Relaxed structures: P42/mnm TaO2(100) on Pnma ScAlO3(100)

5 cells of TaO2(100) on 2 of ScAlO3(100), with [010] along [001]; the film is strained by +0.7% and −0.4% in the plane and +0.0% along its normal. The learned potential PET-MAD placed the film on the substrate, for up to three pairs of terminations. DFT then relaxed up to 6 Å on each side of the interface, with the rest of the substrate held and the rest of the film rigid, and the same atoms of each slab alone.

The interface (28 Al, 134 O, 28 Sc and 25 Ta atoms), relaxed in r2SCAN+rVV10:
215
Lattice="4.9255 0 0 0 14.3663 0 0 0 44.8" pbc="T T F"
O 3.264 0.16 7.249
O 3.263 3.433 7.249
O 3.264 7.343 7.249
O 3.263 10.616 7.249
O 0.538 1.796 7.781
Sc 2.614 5.389 7.849
O 0.538 8.979 7.781
Sc 2.614 12.572 7.849
Al 4.822 0.117 8.2
Al 4.822 3.475 8.2
O 4.576 5.387 8.173
Al 4.822 7.3 8.2
Al 4.822 10.658 8.2
O 4.576 12.57 8.173
Sc 2.485 1.797 8.251
Sc 2.485 8.98 8.251
O 1.48 4.022 9.085
O 1.48 6.753 9.086
O 1.48 11.205 9.085
O 1.48 13.936 9.086
O 4.004 0.423 9.769
O 4.003 3.168 9.767
O 4.004 7.606 9.769
O 4.003 10.351 9.767
Sc 0.152 5.387 10.336
Sc 0.152 12.57 10.336
O 1.853 1.795 10.434
O 1.853 8.978 10.434
Al 2.45 0.029 10.688
Al 2.449 3.563 10.689
Al 2.45 7.212 10.688
Al 2.449 10.746 10.689
O 3.044 5.386 10.863
O 3.044 12.57 10.863
Sc 4.826 1.796 11.097
Sc 4.826 8.979 11.097
O 0.958 4.037 11.731
O 0.96 6.739 11.732
O 0.958 11.22 11.731
O 0.96 13.922 11.732
O 3.404 0.435 12.297
O 3.404 3.157 12.297
O 3.404 7.618 12.297
O 3.404 10.34 12.297
Sc 2.359 5.387 12.95
Sc 2.359 12.57 12.95
O 0.585 1.796 13.09
O 0.585 8.979 13.09
Al 0 0 13.315
Al 0 3.592 13.315
Al 0 7.183 13.315
Al 0 10.775 13.315
O 4.34 5.387 13.54
O 4.34 12.57 13.54
Sc 2.567 1.796 13.68
Sc 2.567 8.979 13.68
O 1.522 4.026 14.333
O 1.522 6.749 14.333
O 1.522 11.209 14.333
O 1.522 13.932 14.333
O 3.984 0.435 14.909
O 3.984 3.157 14.909
O 3.984 7.618 14.909
O 3.984 10.34 14.909
Sc 0.104 5.387 15.562
Sc 0.104 12.57 15.562
O 1.878 1.796 15.702
O 1.878 8.979 15.702
Al 2.463 0 15.927
Al 2.463 3.592 15.927
Al 2.463 7.183 15.927
Al 2.463 10.775 15.927
O 3.048 5.387 16.152
O 3.048 12.57 16.152
Sc 4.822 1.796 16.292
Sc 4.822 8.979 16.292
O 0.941 4.026 16.945
O 0.941 6.749 16.945
O 0.941 11.209 16.945
O 0.941 13.932 16.945
O 3.404 0.435 17.52
O 3.404 3.157 17.52
O 3.404 7.618 17.52
O 3.404 10.34 17.52
Sc 2.359 5.387 18.174
Sc 2.359 12.57 18.174
O 0.585 1.796 18.314
O 0.585 8.979 18.314
Al 0 0 18.538
Al 0 3.592 18.538
Al 0 7.183 18.538
Al 0 10.775 18.538
O 4.34 5.387 18.763
O 4.34 12.57 18.763
Sc 2.567 1.796 18.904
Sc 2.567 8.979 18.904
O 1.522 4.026 19.556
O 1.522 6.749 19.556
O 1.522 11.209 19.556
O 1.522 13.932 19.556
O 4.009 3.146 20.139
O 3.955 7.644 20.102
O 3.966 10.342 20.144
O 4.01 0.426 20.162
Sc 0.111 5.279 20.822
Sc 0.094 12.647 20.817
O 1.897 1.793 20.922
O 1.901 8.988 20.966
Al 2.494 3.579 21.147
Al 2.467 7.137 21.096
Al 2.44 10.808 21.131
Al 2.474 0.028 21.166
O 3.036 5.377 21.328
O 3.019 12.58 21.343
Sc 4.838 8.963 21.411
Sc 4.859 1.789 21.602
O 0.938 6.773 22.06
O 1.007 3.95 22.164
O 0.913 11.189 22.164
O 0.969 13.967 22.183
O 3.499 3.161 22.713
O 3.401 0.446 22.784
O 3.322 7.529 22.769
O 3.25 10.452 22.862
Sc 2.453 5.472 23.409
O 0.283 8.941 23.418
Sc 2.417 12.559 23.361
Al 0.011 7.079 23.582
O 0.585 1.759 23.664
O 4.429 5.378 23.679
Al 4.833 10.848 23.698
O 4.358 12.582 23.769
Al 0.041 3.645 23.86
Sc 2.244 8.946 23.887
Al 4.898 14.315 23.875
Sc 2.583 1.959 24.069
O 1.623 4.072 24.698
O 1.443 7.067 24.72
O 1.459 13.741 24.861
O 1.111 10.575 25.011
O 3.742 0.377 25.415
O 4 3.107 25.407
O 3.14 8.873 25.68
O 3.456 5.799 25.814
O 3.238 11.676 25.784
Ta 2.546 13.322 26.432
Ta 2.586 4.06 26.454
Ta 2.514 7.2 26.542
Ta 1.988 10.338 26.762
Ta 2.91 1.558 26.859
O 1.197 8.563 27.329
O 1.402 5.789 27.404
O 1.317 12.081 27.427
O 1.469 0.326 27.576
O 1.626 2.993 27.819
O 3.979 4.426 28.009
O 3.796 7.43 28.009
O 3.512 10.274 28.023
O 3.861 13.276 27.983
O 4.237 1.744 28.213
Ta 0.066 5.954 28.929
Ta 0.01 9.01 28.892
Ta 0.005 11.585 28.894
Ta 0.143 0.057 29.049
Ta 0.229 3.27 29.164
O 1.114 7.495 29.917
O 1.126 1.535 30.047
O 1.257 4.863 30.041
O 1.13 13.057 30.024
O 1.129 10.278 30.061
O 3.641 0.234 30.42
O 3.663 5.992 30.433
O 3.61 8.847 30.437
O 3.604 11.723 30.412
O 3.731 3.076 30.533
Ta 2.541 1.658 31.445
Ta 2.541 4.532 31.445
Ta 2.541 7.405 31.445
Ta 2.541 10.278 31.445
Ta 2.541 13.151 31.445
O 1.457 0.222 32.492
O 1.457 3.095 32.492
O 1.457 5.968 32.492
O 1.457 8.841 32.492
O 1.457 11.715 32.492
O 3.879 1.652 32.935
O 3.879 4.526 32.935
O 3.879 7.399 32.935
O 3.879 10.272 32.935
O 3.879 13.145 32.935
Ta 0.099 0.217 33.912
Ta 0.099 3.09 33.912
Ta 0.099 5.964 33.912
Ta 0.099 8.837 33.912
Ta 0.099 11.71 33.912
O 1.252 1.654 34.946
O 1.252 4.528 34.946
O 1.252 7.401 34.946
O 1.252 10.274 34.946
O 1.252 13.147 34.946
O 3.848 0.223 35.58
O 3.848 3.097 35.58
O 3.848 5.97 35.58
O 3.848 8.843 35.58
O 3.848 11.716 35.58
Ta 2.589 1.662 36.298
Ta 2.589 4.535 36.298
Ta 2.589 7.408 36.298
Ta 2.589 10.281 36.298
Ta 2.589 13.155 36.298
O 2.176 0.223 37.534
O 2.176 3.097 37.534
O 2.176 5.97 37.534
O 2.176 8.843 37.534
O 2.176 11.716 37.534

The strained slab of P42/mnm TaO2(100) alone (50 O and 25 Ta atoms), relaxed in r2SCAN+rVV10:
75
Lattice="4.9255 0 0 0 14.3663 0 0 0 25.6" pbc="T T F"
O 2.534 6.091 6.504
O 3.262 8.974 6.95
O 3.261 3.214 6.954
O 2.86 11.914 7.033
O 2.899 0.274 7.052
Ta 2.514 4.789 7.93
Ta 2.513 7.401 7.924
Ta 2.683 1.834 8.069
Ta 2.682 10.357 8.065
Ta 2.121 13.278 8.333
O 1.206 6.095 8.739
O 1.369 8.935 8.743
O 1.235 0.647 8.819
O 1.368 3.257 8.75
O 1.263 11.54 8.861
O 3.848 4.645 9.337
O 3.845 7.55 9.331
O 3.607 13.28 9.442
O 3.923 1.816 9.471
O 3.933 10.384 9.458
Ta 0.073 0.211 10.416
Ta 0.114 3.367 10.436
Ta 0.038 6.104 10.401
Ta 0.113 8.828 10.432
Ta 0.072 11.984 10.422
O 1.149 1.812 11.356
O 1.256 4.681 11.378
O 1.256 7.517 11.382
O 1.145 10.378 11.369
O 1.196 13.28 11.535
O 3.672 3.212 11.847
O 3.666 8.983 11.841
O 3.633 0.354 11.856
O 3.65 6.097 11.889
O 3.63 11.839 11.857
Ta 2.562 1.788 12.892
Ta 2.562 4.661 12.892
Ta 2.562 7.535 12.892
Ta 2.562 10.408 12.892
Ta 2.562 13.281 12.892
O 1.478 0.351 13.939
O 1.478 3.225 13.939
O 1.478 6.098 13.939
O 1.478 8.971 13.939
O 1.478 11.844 13.939
O 3.9 1.782 14.382
O 3.9 4.655 14.382
O 3.9 7.528 14.382
O 3.9 10.402 14.382
O 3.9 13.275 14.382
Ta 0.12 0.347 15.359
Ta 0.12 3.22 15.359
Ta 0.12 6.093 15.359
Ta 0.12 8.966 15.359
Ta 0.12 11.84 15.359
O 1.272 1.784 16.393
O 1.272 4.657 16.393
O 1.272 7.531 16.393
O 1.272 10.404 16.393
O 1.272 13.277 16.393
O 3.869 0.353 17.027
O 3.869 3.226 17.027
O 3.869 6.099 17.027
O 3.869 8.973 17.027
O 3.869 11.846 17.027
Ta 2.609 1.791 17.745
Ta 2.609 4.664 17.745
Ta 2.609 7.538 17.745
Ta 2.609 10.411 17.745
Ta 2.609 13.284 17.745
O 2.197 0.353 18.981
O 2.197 3.226 18.981
O 2.197 6.099 18.981
O 2.197 8.973 18.981
O 2.197 11.846 18.981
